Relaxed structures from a DFT study of CH3CH2CH2C adsorbed on Rh(211)

They can include metastable forms and reference structures, such as a clean host or a free molecule. Learned potentials proposed many of the starting structures, and made any amorphous part.

A slab (C4H7Rh72), relaxed in rev-vdW-DF2 with the first 36 atoms held:
83
Lattice="10.4379 0 0 -2.0876 10.227 0 0 0 25" pbc="T T F"
Rh 9.394 0.852 6
Rh 7.307 2.557 6
Rh 5.219 4.261 6
Rh 3.131 5.966 6
Rh 1.044 7.67 6
Rh -1.044 9.375 6
Rh 3.479 0 6.778
Rh 1.392 1.704 6.778
Rh -0.696 3.409 6.778
Rh 7.654 5.114 6.778
Rh 5.567 6.818 6.778
Rh 3.479 8.523 6.778
Rh 5.915 0.852 7.556
Rh 3.827 2.557 7.556
Rh 1.74 4.261 7.556
Rh -0.348 5.966 7.556
Rh 8.002 7.67 7.556
Rh 5.915 9.375 7.556
Rh 0 0 8.334
Rh 8.35 1.704 8.334
Rh 6.263 3.409 8.334
Rh 4.175 5.114 8.334
Rh 2.088 6.818 8.334
Rh 0 8.523 8.334
Rh 2.436 0.852 9.112
Rh 0.348 2.557 9.112
Rh 8.698 4.261 9.112
Rh 6.611 5.966 9.112
Rh 4.523 7.67 9.112
Rh 2.436 9.375 9.112
Rh 6.959 0 9.89
Rh 4.871 1.704 9.89
Rh 2.783 3.409 9.89
Rh 0.696 5.114 9.89
Rh -1.392 6.818 9.89
Rh 6.959 8.523 9.89
Rh 9.388 0.846 10.649
Rh 7.302 2.55 10.649
Rh 5.21 4.246 10.651
Rh 3.122 5.956 10.66
Rh 1.035 7.658 10.664
Rh -1.057 9.362 10.651
Rh 1.373 1.677 11.397
Rh 9.725 3.387 11.391
Rh 7.631 5.091 11.398
Rh 5.536 6.795 11.4
Rh 3.467 8.505 11.392
Rh 1.373 10.193 11.397
Rh 5.924 0.846 12.171
Rh 3.822 2.55 12.171
Rh 1.737 4.265 12.185
Rh -0.345 5.96 12.186
Rh 7.996 7.667 12.172
Rh 5.905 9.378 12.174
Rh 8.35 1.704 13.037
Rh 6.263 3.403 13.043
Rh 4.187 5.079 13.011
Rh -0.036 8.528 13.021
Rh 8.341 10.225 13.041
Rh 2.067 6.796 13.12
Rh 2.425 0.836 13.699
Rh 0.333 2.536 13.693
Rh 8.682 4.243 13.691
Rh 6.597 5.956 13.7
Rh 4.544 7.659 13.804
Rh 2.418 9.405 13.781
Rh 6.973 0.021 14.428
Rh 4.838 1.679 14.413
Rh 2.744 3.349 14.412
Rh 0.619 5.03 14.44
Rh 9.002 6.766 14.414
Rh 6.938 8.483 14.415
C 2.794 7.709 14.739
H 4.801 5.903 16.024
H 2.322 5.37 16.135
C 2.473 7.532 16.194
H 1.395 7.755 16.311
C 2.778 6.15 16.797
H 3.022 8.307 16.764
C 4.26 5.86 16.986
H 4.421 4.858 17.411
H 4.722 6.598 17.661
H 2.247 6.076 17.76

A slab (C4H7Rh72), relaxed in rev-vdW-DF2 with the first 36 atoms held:
83
Lattice="10.4379 0 0 -2.0876 10.227 0 0 0 25" pbc="T T F"
Rh 9.394 0.852 6
Rh 7.307 2.557 6
Rh 5.219 4.261 6
Rh 3.131 5.966 6
Rh 1.044 7.67 6
Rh -1.044 9.375 6
Rh 3.479 0 6.778
Rh 1.392 1.704 6.778
Rh -0.696 3.409 6.778
Rh 7.654 5.114 6.778
Rh 5.567 6.818 6.778
Rh 3.479 8.523 6.778
Rh 5.915 0.852 7.556
Rh 3.827 2.557 7.556
Rh 1.74 4.261 7.556
Rh -0.348 5.966 7.556
Rh 8.002 7.67 7.556
Rh 5.915 9.375 7.556
Rh 0 0 8.334
Rh 8.35 1.704 8.334
Rh 6.263 3.409 8.334
Rh 4.175 5.114 8.334
Rh 2.088 6.818 8.334
Rh 0 8.523 8.334
Rh 2.436 0.852 9.112
Rh 0.348 2.557 9.112
Rh 8.698 4.261 9.112
Rh 6.611 5.966 9.112
Rh 4.523 7.67 9.112
Rh 2.436 9.375 9.112
Rh 6.959 0 9.89
Rh 4.871 1.704 9.89
Rh 2.783 3.409 9.89
Rh 0.696 5.114 9.89
Rh -1.392 6.818 9.89
Rh 6.959 8.523 9.89
Rh 9.383 0.837 10.652
Rh 7.296 2.541 10.656
Rh 5.204 4.242 10.656
Rh 3.118 5.952 10.656
Rh 1.031 7.657 10.65
Rh -1.055 9.361 10.652
Rh 1.367 1.675 11.401
Rh 9.723 3.385 11.393
Rh 7.633 5.086 11.4
Rh 5.543 6.79 11.401
Rh 3.461 8.498 11.392
Rh 1.367 10.196 11.4
Rh 5.92 0.846 12.178
Rh 3.825 2.557 12.172
Rh 1.735 4.263 12.179
Rh -0.355 5.965 12.178
Rh 7.98 7.658 12.159
Rh 5.916 9.367 12.18
Rh 8.366 1.681 13.035
Rh 6.268 3.408 13.039
Rh 4.175 5.118 13.04
Rh 2.062 6.824 13.033
Rh 0.035 0.002 13.112
Rh -0.01 8.548 13.105
Rh 2.479 0.902 13.707
Rh 0.34 2.569 13.703
Rh 8.684 4.223 13.689
Rh 6.596 5.94 13.692
Rh 4.489 7.649 13.687
Rh 2.447 9.364 13.698
Rh 4.867 1.679 14.414
Rh 2.76 3.401 14.418
Rh 0.64 5.073 14.413
Rh 9.023 6.791 14.428
Rh 6.96 8.486 14.442
Rh 4.829 10.172 14.407
C -1.43 8.904 14.647
H -0.043 10.059 15.823
C -0.939 9.416 15.995
H 10.219 0.844 16.226
H 6.633 9.052 16.416
H -0.563 8.557 16.587
C -1.962 10.204 16.819
C 7.284 9.375 17.278
H 0.646 0.382 17.703
H 7.59 8.461 17.808
H 6.609 9.953 17.927

A slab (C4H7Rh72), relaxed in rev-vdW-DF2 with the first 36 atoms held:
83
Lattice="10.4379 0 0 -2.0876 10.227 0 0 0 25" pbc="T T F"
Rh 9.394 0.852 6
Rh 7.307 2.557 6
Rh 5.219 4.261 6
Rh 3.131 5.966 6
Rh 1.044 7.67 6
Rh -1.044 9.375 6
Rh 3.479 0 6.778
Rh 1.392 1.704 6.778
Rh -0.696 3.409 6.778
Rh 7.654 5.114 6.778
Rh 5.567 6.818 6.778
Rh 3.479 8.523 6.778
Rh 5.915 0.852 7.556
Rh 3.827 2.557 7.556
Rh 1.74 4.261 7.556
Rh -0.348 5.966 7.556
Rh 8.002 7.67 7.556
Rh 5.915 9.375 7.556
Rh 0 0 8.334
Rh 8.35 1.704 8.334
Rh 6.263 3.409 8.334
Rh 4.175 5.114 8.334
Rh 2.088 6.818 8.334
Rh 0 8.523 8.334
Rh 2.436 0.852 9.112
Rh 0.348 2.557 9.112
Rh 8.698 4.261 9.112
Rh 6.611 5.966 9.112
Rh 4.523 7.67 9.112
Rh 2.436 9.375 9.112
Rh 6.959 0 9.89
Rh 4.871 1.704 9.89
Rh 2.783 3.409 9.89
Rh 0.696 5.114 9.89
Rh -1.392 6.818 9.89
Rh 6.959 8.523 9.89
Rh 9.388 0.846 10.651
Rh 7.301 2.549 10.651
Rh 5.209 4.246 10.652
Rh 3.122 5.955 10.662
Rh 1.035 7.66 10.659
Rh -1.057 9.362 10.652
Rh 1.373 1.678 11.397
Rh 9.725 3.388 11.391
Rh 7.632 5.09 11.397
Rh 5.538 6.793 11.397
Rh 3.466 8.507 11.391
Rh 1.374 10.193 11.399
Rh 5.923 0.844 12.174
Rh 3.824 2.55 12.172
Rh 1.736 4.264 12.184
Rh -0.344 5.963 12.184
Rh 7.995 7.666 12.172
Rh 5.905 9.383 12.176
Rh 10.429 0 13.042
Rh 8.35 1.705 13.039
Rh 6.266 3.401 13.042
Rh 4.186 5.079 13.021
Rh -0.036 8.527 13.019
Rh 2.066 6.797 13.108
Rh 2.424 0.837 13.7
Rh 0.334 2.539 13.692
Rh 8.683 4.243 13.692
Rh 6.598 5.952 13.701
Rh 4.556 7.651 13.782
Rh 2.414 9.403 13.79
Rh 6.97 0.014 14.438
Rh 4.829 1.685 14.413
Rh 2.739 3.358 14.414
Rh 0.628 5.03 14.439
Rh 9.006 6.765 14.414
Rh 6.945 8.477 14.414
C 2.815 7.701 14.724
H 2.332 6.28 16.203
C 2.538 7.372 16.16
H 1.602 7.878 16.464
H 4.248 9.697 16.451
H 4.601 7.229 16.797
C 3.669 7.703 17.151
C 3.892 9.192 17.383
H 2.964 9.706 17.68
H 3.414 7.225 18.112
H 4.659 9.372 18.149

A slab (C4H7Rh72), relaxed in rev-vdW-DF2 with the first 36 atoms held:
83
Lattice="10.4379 0 0 -2.0876 10.227 0 0 0 25" pbc="T T F"
Rh 9.394 0.852 6
Rh 7.307 2.557 6
Rh 5.219 4.261 6
Rh 3.131 5.966 6
Rh 1.044 7.67 6
Rh -1.044 9.375 6
Rh 3.479 0 6.778
Rh 1.392 1.704 6.778
Rh -0.696 3.409 6.778
Rh 7.654 5.114 6.778
Rh 5.567 6.818 6.778
Rh 3.479 8.523 6.778
Rh 5.915 0.852 7.556
Rh 3.827 2.557 7.556
Rh 1.74 4.261 7.556
Rh -0.348 5.966 7.556
Rh 8.002 7.67 7.556
Rh 5.915 9.375 7.556
Rh 0 0 8.334
Rh 8.35 1.704 8.334
Rh 6.263 3.409 8.334
Rh 4.175 5.114 8.334
Rh 2.088 6.818 8.334
Rh 0 8.523 8.334
Rh 2.436 0.852 9.112
Rh 0.348 2.557 9.112
Rh 8.698 4.261 9.112
Rh 6.611 5.966 9.112
Rh 4.523 7.67 9.112
Rh 2.436 9.375 9.112
Rh 6.959 0 9.89
Rh 4.871 1.704 9.89
Rh 2.783 3.409 9.89
Rh 0.696 5.114 9.89
Rh -1.392 6.818 9.89
Rh 6.959 8.523 9.89
Rh 9.381 0.838 10.654
Rh 7.295 2.543 10.653
Rh 5.209 4.246 10.653
Rh 3.121 5.95 10.656
Rh 1.029 7.652 10.655
Rh -1.058 9.361 10.656
Rh 1.372 1.68 11.392
Rh 9.718 3.379 11.399
Rh 7.628 5.082 11.401
Rh 5.546 6.795 11.393
Rh 3.458 8.493 11.4
Rh 1.369 10.2 11.4
Rh 5.907 0.831 12.157
Rh 3.829 2.55 12.176
Rh 1.742 4.257 12.177
Rh -0.347 5.966 12.17
Rh 7.995 7.674 12.178
Rh 5.903 9.377 12.186
Rh 10.41 0.009 13.035
Rh 4.186 5.089 13.034
Rh 2.092 6.817 13.041
Rh -0.002 8.526 13.038
Rh 8.345 1.739 13.112
Rh 6.292 3.405 13.119
Rh 2.397 0.829 13.689
Rh 0.36 2.551 13.701
Rh 8.741 4.313 13.699
Rh 6.6 5.973 13.701
Rh 4.508 7.628 13.686
Rh 2.412 9.353 13.69
Rh 4.842 1.674 14.417
Rh 2.754 3.345 14.411
Rh 0.69 5.087 14.416
Rh 9.022 6.806 14.414
Rh 6.91 8.471 14.409
Rh 4.846 10.214 14.447
C 6.909 2.074 14.659
C 7.331 2.581 16.036
H 8.43 2.487 16.138
H 7.096 3.659 16.103
H 4.51 9.991 16.443
H 5.554 1.94 17.101
C 6.652 1.841 17.199
H 8.129 0.229 17.288
C 7.038 0.37 17.288
H 6.93 2.349 18.137
H 4.535 10.112 18.185

A slab (C4H7Rh72), relaxed in rev-vdW-DF2 with the first 36 atoms held:
83
Lattice="10.4379 0 0 -2.0876 10.227 0 0 0 25" pbc="T T F"
Rh 9.394 0.852 6
Rh 7.307 2.557 6
Rh 5.219 4.261 6
Rh 3.131 5.966 6
Rh 1.044 7.67 6
Rh -1.044 9.375 6
Rh 3.479 0 6.778
Rh 1.392 1.704 6.778
Rh -0.696 3.409 6.778
Rh 7.654 5.114 6.778
Rh 5.567 6.818 6.778
Rh 3.479 8.523 6.778
Rh 5.915 0.852 7.556
Rh 3.827 2.557 7.556
Rh 1.74 4.261 7.556
Rh -0.348 5.966 7.556
Rh 8.002 7.67 7.556
Rh 5.915 9.375 7.556
Rh 0 0 8.334
Rh 8.35 1.704 8.334
Rh 6.263 3.409 8.334
Rh 4.175 5.114 8.334
Rh 2.088 6.818 8.334
Rh 0 8.523 8.334
Rh 2.436 0.852 9.112
Rh 0.348 2.557 9.112
Rh 8.698 4.261 9.112
Rh 6.611 5.966 9.112
Rh 4.523 7.67 9.112
Rh 2.436 9.375 9.112
Rh 6.959 0 9.89
Rh 4.871 1.704 9.89
Rh 2.783 3.409 9.89
Rh 0.696 5.114 9.89
Rh -1.392 6.818 9.89
Rh 6.959 8.523 9.89
Rh 9.388 0.846 10.649
Rh 7.302 2.55 10.649
Rh 5.209 4.246 10.652
Rh 3.123 5.955 10.663
Rh 1.035 7.659 10.659
Rh -1.058 9.363 10.651
Rh 1.374 1.677 11.398
Rh 9.725 3.388 11.392
Rh 7.632 5.09 11.398
Rh 5.537 6.794 11.4
Rh 3.467 8.507 11.391
Rh 1.374 10.193 11.398
Rh 5.922 0.846 12.172
Rh 3.825 2.55 12.172
Rh 1.736 4.262 12.183
Rh -0.344 5.964 12.185
Rh 7.997 7.664 12.173
Rh 5.906 9.38 12.173
Rh 8.349 1.704 13.037
Rh 6.263 3.402 13.042
Rh 4.187 5.08 13.022
Rh -0.036 8.53 13.009
Rh 8.343 10.226 13.043
Rh 2.065 6.794 13.111
Rh 2.428 0.837 13.701
Rh 0.333 2.534 13.69
Rh 8.681 4.244 13.693
Rh 6.599 5.955 13.702
Rh 4.549 7.656 13.791
Rh 2.417 9.403 13.788
Rh 6.974 0.018 14.428
Rh 4.836 1.678 14.416
Rh 2.74 3.357 14.414
Rh 0.63 5.017 14.433
Rh 9.006 6.771 14.42
Rh 6.937 8.485 14.415
C 2.799 7.7 14.728
H 0.424 7.249 16.081
C 2.58 7.407 16.178
H 2.77 6.328 16.344
H 1.007 8.855 16.534
C 1.184 7.779 16.703
H 3.344 7.957 16.761
C 1.001 7.413 18.171
H 1.138 6.332 18.33
H -0.005 7.681 18.521
H 1.73 7.94 18.805
